Relaxed structures from a DFT study of the gas-phase reaction MoF6 + C6H5OH → Mo(OC6H5)F5 + HF; second reactant: a molecular model of a phenolic hydroxyl, surface modeled: an oxidised carbon mask, or a resist

They can include metastable forms and fragments. Learned potentials proposed many of the starting structures.

A free molecule (6 C, 5 F, 5 H, 1 Mo and 1 O atoms, singlet), relaxed in ωB97X-D3(BJ):
18
pbc="F F F"
Mo 0.51 0.023 2.764
F 1.748 -1.143 2.048
F -0.833 -1.225 2.566
F 1.826 1.255 3.078
F -0.668 1.172 3.566
F 0.86 -0.799 4.364
O 0.166 0.595 1.09
C -0.062 0.319 -0.23
C -0.237 1.389 -1.11
H -0.189 2.412 -0.732
C -0.469 1.11 -2.455
H -0.608 1.933 -3.16
C -0.523 -0.214 -2.901
H -0.706 -0.425 -3.958
C -0.346 -1.268 -2.001
H -0.389 -2.302 -2.351
C -0.112 -1.011 -0.65
H 0.03 -1.82 0.069
